Relaxed structures: P42/mnm MgF2(100) on R-3m NiCl2(0001)

6 cells of MgF2(100) on 8 of NiCl2(0001), with [001] along [01-10]; the film is strained by +0.2% and −1.4% in the plane and +0.7% along its normal. The learned potential PET-MAD placed the film on the substrate, for up to three pairs of terminations. DFT then relaxed up to 6 Å on each side of the interface, with the rest of the substrate held and the rest of the film rigid, and the same atoms of each slab alone.

The interface (64 Cl, 96 F, 48 Mg and 32 Ni atoms), relaxed in r2SCAN+rVV10:
240
Lattice="0 5.9685 0 -13.7837 0 0 0 0 53.76" pbc="T T F"
Cl -10.338 1.99 6.578
Cl -6.892 1.99 6.578
Cl -3.446 1.99 6.578
Cl 0 1.99 6.578
Cl -12.061 4.974 6.578
Cl -8.615 4.974 6.578
Cl -5.169 4.974 6.578
Cl -1.723 4.974 6.578
Ni -10.338 0 7.897
Ni -6.892 0 7.897
Ni -3.446 0 7.897
Ni 0 0 7.897
Ni -12.061 2.984 7.897
Ni -8.615 2.984 7.897
Ni -5.169 2.984 7.897
Ni -1.723 2.984 7.897
Cl -12.061 0.995 9.216
Cl -8.615 0.995 9.216
Cl -5.169 0.995 9.216
Cl -1.723 0.995 9.216
Cl -10.338 3.979 9.216
Cl -6.892 3.979 9.216
Cl -3.446 3.979 9.216
Cl 0 3.979 9.216
Cl -10.338 0 12.276
Cl -6.892 0 12.276
Cl -3.446 0 12.276
Cl 0 0 12.276
Cl -12.061 2.984 12.276
Cl -8.615 2.984 12.276
Cl -5.169 2.984 12.276
Cl -1.723 2.984 12.276
Ni -12.061 0.995 13.595
Ni -8.615 0.995 13.595
Ni -5.169 0.995 13.595
Ni -1.723 0.995 13.595
Ni -10.338 3.979 13.595
Ni -6.892 3.979 13.595
Ni -3.446 3.979 13.595
Ni 0 3.979 13.595
Cl -10.338 1.99 14.914
Cl -6.892 1.99 14.914
Cl -3.446 1.99 14.914
Cl 0 1.99 14.914
Cl -12.061 4.974 14.914
Cl -8.615 4.974 14.914
Cl -5.169 4.974 14.914
Cl -1.723 4.974 14.914
Cl -12.061 0.995 17.975
Cl -8.615 0.995 17.975
Cl -5.169 0.995 17.975
Cl -1.723 0.995 17.975
Cl -10.338 3.979 17.975
Cl -6.892 3.979 17.975
Cl -3.446 3.979 17.975
Cl 0 3.979 17.975
Ni -10.338 1.99 19.294
Ni -6.892 1.99 19.294
Ni -3.446 1.99 19.294
Ni 0 1.99 19.294
Ni -12.061 4.974 19.294
Ni -8.615 4.974 19.294
Ni -5.169 4.974 19.294
Ni -1.723 4.974 19.294
Cl -10.338 0 20.613
Cl -6.892 0 20.613
Cl -3.446 0 20.613
Cl 0 0 20.613
Cl -12.061 2.984 20.613
Cl -8.615 2.984 20.613
Cl -5.169 2.984 20.613
Cl -1.723 2.984 20.613
Cl -10.336 1.986 23.677
Cl -6.891 1.996 23.674
Cl -3.448 1.99 23.675
Cl 0.001 1.982 23.676
Cl -12.061 4.979 23.674
Cl -8.617 4.969 23.676
Cl -5.167 4.967 23.678
Cl -1.723 4.976 23.676
Ni -3.445 0.001 24.995
Ni -0.001 -0.001 25.002
Ni -12.059 2.985 24.986
Ni -8.615 2.985 25
Ni -5.17 2.982 25.003
Ni -1.723 2.981 24.989
Ni -10.339 5.965 24.998
Ni -6.891 5.967 24.984
Cl -12.058 0.997 26.33
Cl -8.605 0.994 26.303
Cl -5.176 0.993 26.303
Cl -1.729 0.996 26.328
Cl -10.346 3.978 26.316
Cl -6.895 3.981 26.334
Cl -3.436 3.979 26.318
Cl 0.001 3.978 26.294
F -13.765 2.462 28.98
F -9.184 2.47 28.991
F -4.594 2.468 28.993
F -9.174 5.446 28.984
F -13.775 5.457 28.988
F -4.589 5.451 28.989
Mg -13.109 0.975 29.936
Mg -8.525 0.973 29.935
Mg -3.931 0.975 29.939
Mg -13.117 3.959 29.932
Mg -8.517 3.958 29.938
Mg -3.928 3.96 29.936
F -12.027 2.469 30.764
F -7.433 2.463 30.763
F -2.84 2.466 30.763
F -12.026 5.448 30.762
F -7.435 5.451 30.766
F -2.841 5.452 30.764
F -9.792 0.972 31.414
F -5.197 0.972 31.418
F -0.599 0.974 31.413
F -9.788 3.957 31.416
F -5.197 3.957 31.416
F -0.602 3.957 31.41
Mg -10.762 2.465 32.27
Mg -6.168 2.464 32.27
Mg -1.572 2.465 32.268
Mg -10.762 5.448 32.27
Mg -6.168 5.449 32.271
Mg -1.572 5.449 32.267
F -11.713 0.972 33.156
F -7.118 0.972 33.158
F -2.522 0.972 33.157
F -11.712 3.957 33.158
F -7.118 3.956 33.158
F -2.522 3.957 33.156
F -9.409 2.464 33.708
F -4.814 2.464 33.708
F -0.219 2.465 33.707
F -9.409 5.449 33.708
F -4.814 5.449 33.708
F -0.219 5.448 33.707
Mg -13.067 0.972 34.599
Mg -8.472 0.972 34.599
Mg -3.877 0.972 34.599
Mg -13.067 3.957 34.599
Mg -8.472 3.957 34.599
Mg -3.877 3.957 34.599
F -12.146 2.461 35.503
F -7.552 2.461 35.503
F -2.957 2.461 35.503
F -12.146 5.446 35.503
F -7.552 5.446 35.503
F -2.957 5.446 35.503
F -9.851 0.973 36.002
F -5.256 0.973 36.002
F -0.661 0.973 36.002
F -9.851 3.957 36.002
F -5.256 3.957 36.002
F -0.661 3.957 36.002
Mg -10.769 2.467 36.907
Mg -6.175 2.467 36.907
Mg -1.58 2.467 36.907
Mg -10.769 5.451 36.907
Mg -6.175 5.451 36.907
Mg -1.58 5.451 36.907
F -11.689 0.976 37.812
F -7.095 0.976 37.812
F -2.5 0.976 37.812
F -11.689 3.961 37.812
F -7.095 3.961 37.812
F -2.5 3.961 37.812
F -9.39 2.466 38.31
F -4.796 2.466 38.31
F -0.201 2.466 38.31
F -9.39 5.451 38.31
F -4.796 5.451 38.31
F -0.201 5.451 38.31
Mg -13.067 0.972 39.216
Mg -8.472 0.972 39.216
Mg -3.877 0.972 39.216
Mg -13.067 3.957 39.216
Mg -8.472 3.957 39.216
Mg -3.877 3.957 39.216
F -12.146 2.461 40.12
F -7.552 2.461 40.12
F -2.957 2.461 40.12
F -12.146 5.446 40.12
F -7.552 5.446 40.12
F -2.957 5.446 40.12
F -9.851 0.973 40.619
F -5.256 0.973 40.619
F -0.661 0.973 40.619
F -9.851 3.957 40.619
F -5.256 3.957 40.619
F -0.661 3.957 40.619
Mg -10.769 2.467 41.524
Mg -6.175 2.467 41.524
Mg -1.58 2.467 41.524
Mg -10.769 5.451 41.524
Mg -6.175 5.451 41.524
Mg -1.58 5.451 41.524
F -11.7 0.973 42.424
F -7.105 0.973 42.424
F -2.511 0.973 42.424
F -11.7 3.958 42.424
F -7.105 3.958 42.424
F -2.511 3.958 42.424
F -9.41 2.465 42.956
F -4.816 2.465 42.956
F -0.221 2.465 42.956
F -9.41 5.45 42.956
F -4.816 5.45 42.956
F -0.221 5.45 42.956
Mg -13.063 0.973 43.846
Mg -8.469 0.973 43.846
Mg -3.874 0.973 43.846
Mg -13.063 3.958 43.846
Mg -8.469 3.958 43.846
Mg -3.874 3.958 43.846
F -12.102 2.465 44.721
F -7.507 2.465 44.721
F -2.913 2.465 44.721
F -12.102 5.449 44.721
F -7.507 5.449 44.721
F -2.913 5.449 44.721
F -9.743 0.974 45.346
F -5.149 0.974 45.346
F -0.554 0.974 45.346
F -9.743 3.958 45.346
F -5.149 3.958 45.346
F -0.554 3.958 45.346
Mg -10.822 2.465 46.189
Mg -6.227 2.465 46.189
Mg -1.633 2.465 46.189
Mg -10.822 5.449 46.189
Mg -6.227 5.449 46.189
Mg -1.633 5.449 46.189
F -11.435 0.972 47.178
F -6.84 0.972 47.178
F -2.246 0.972 47.178
F -11.435 3.957 47.178
F -6.84 3.957 47.178
F -2.246 3.957 47.178

The strained slab of P42/mnm MgF2(100) alone (96 F and 48 Mg atoms), relaxed in r2SCAN+rVV10:
144
Lattice="0 5.9685 0 -13.7837 0 0 0 0 32" pbc="T T F"
F -13.75 2.463 6.902
F -9.155 2.463 6.902
F -4.56 2.463 6.902
F -13.75 5.447 6.902
F -9.155 5.447 6.902
F -4.56 5.447 6.902
Mg -13.12 0.971 7.87
Mg -8.525 0.971 7.87
Mg -3.931 0.971 7.87
Mg -13.12 3.955 7.87
Mg -8.525 3.955 7.87
Mg -3.931 3.955 7.87
F -12.037 2.463 8.709
F -7.442 2.463 8.709
F -2.848 2.463 8.709
F -12.037 5.447 8.709
F -7.443 5.447 8.709
F -2.848 5.448 8.709
F -9.799 0.971 9.343
F -5.204 0.971 9.343
F -0.61 0.971 9.343
F -9.799 3.955 9.343
F -5.204 3.955 9.343
F -0.609 3.955 9.343
Mg -10.764 2.463 10.207
Mg -6.17 2.463 10.207
Mg -1.575 2.463 10.207
Mg -10.764 5.447 10.207
Mg -6.17 5.447 10.207
Mg -1.575 5.447 10.207
F -11.709 0.971 11.099
F -7.114 0.971 11.099
F -2.52 0.971 11.099
F -11.709 3.955 11.099
F -7.114 3.955 11.099
F -2.519 3.955 11.099
F -9.407 2.464 11.642
F -4.812 2.464 11.642
F -0.218 2.464 11.642
F -9.407 5.448 11.642
F -4.812 5.448 11.642
F -0.218 5.448 11.642
Mg -13.068 0.972 12.538
Mg -8.473 0.972 12.538
Mg -3.878 0.972 12.538
Mg -13.068 3.956 12.538
Mg -8.473 3.956 12.538
Mg -3.878 3.956 12.538
F -12.147 2.461 13.442
F -7.553 2.461 13.442
F -2.958 2.461 13.442
F -12.147 5.445 13.442
F -7.553 5.445 13.442
F -2.958 5.445 13.442
F -9.852 0.972 13.941
F -5.257 0.972 13.941
F -0.662 0.972 13.941
F -9.852 3.956 13.941
F -5.257 3.956 13.941
F -0.662 3.956 13.941
Mg -10.77 2.466 14.846
Mg -6.176 2.466 14.846
Mg -1.581 2.466 14.846
Mg -10.77 5.45 14.846
Mg -6.176 5.45 14.846
Mg -1.581 5.45 14.846
F -11.69 0.976 15.751
F -7.096 0.976 15.751
F -2.501 0.976 15.751
F -11.69 3.96 15.751
F -7.096 3.96 15.751
F -2.501 3.96 15.751
F -9.392 2.466 16.248
F -4.797 2.466 16.248
F -0.202 2.466 16.248
F -9.392 5.45 16.248
F -4.797 5.45 16.248
F -0.202 5.45 16.248
Mg -13.068 0.972 17.155
Mg -8.473 0.972 17.155
Mg -3.878 0.972 17.155
Mg -13.068 3.956 17.155
Mg -8.473 3.956 17.155
Mg -3.878 3.956 17.155
F -12.147 2.461 18.059
F -7.553 2.461 18.059
F -2.958 2.461 18.059
F -12.147 5.445 18.059
F -7.553 5.445 18.059
F -2.958 5.445 18.059
F -9.852 0.972 18.558
F -5.257 0.972 18.558
F -0.662 0.972 18.558
F -9.852 3.956 18.558
F -5.257 3.956 18.558
F -0.662 3.956 18.558
Mg -10.77 2.466 19.463
Mg -6.176 2.466 19.463
Mg -1.581 2.466 19.463
Mg -10.77 5.45 19.463
Mg -6.176 5.45 19.463
Mg -1.581 5.45 19.463
F -11.701 0.973 20.363
F -7.106 0.973 20.363
F -2.512 0.973 20.363
F -11.701 3.957 20.363
F -7.106 3.957 20.363
F -2.512 3.957 20.363
F -9.411 2.465 20.895
F -4.817 2.465 20.895
F -0.222 2.465 20.895
F -9.411 5.449 20.895
F -4.817 5.449 20.895
F -0.222 5.449 20.895
Mg -13.065 0.973 21.784
Mg -8.47 0.973 21.784
Mg -3.875 0.973 21.784
Mg -13.065 3.957 21.784
Mg -8.47 3.957 21.784
Mg -3.875 3.957 21.784
F -12.103 2.464 22.66
F -7.508 2.464 22.66
F -2.914 2.464 22.66
F -12.103 5.449 22.66
F -7.508 5.449 22.66
F -2.914 5.449 22.66
F -9.745 0.973 23.285
F -5.15 0.973 23.285
F -0.555 0.973 23.285
F -9.745 3.958 23.285
F -5.15 3.958 23.285
F -0.555 3.958 23.285
Mg -10.823 2.464 24.128
Mg -6.228 2.464 24.128
Mg -1.634 2.464 24.128
Mg -10.823 5.449 24.128
Mg -6.228 5.449 24.128
Mg -1.634 5.449 24.128
F -11.436 0.972 25.117
F -6.841 0.972 25.117
F -2.247 0.972 25.117
F -11.436 3.956 25.117
F -6.841 3.956 25.117
F -2.247 3.956 25.117
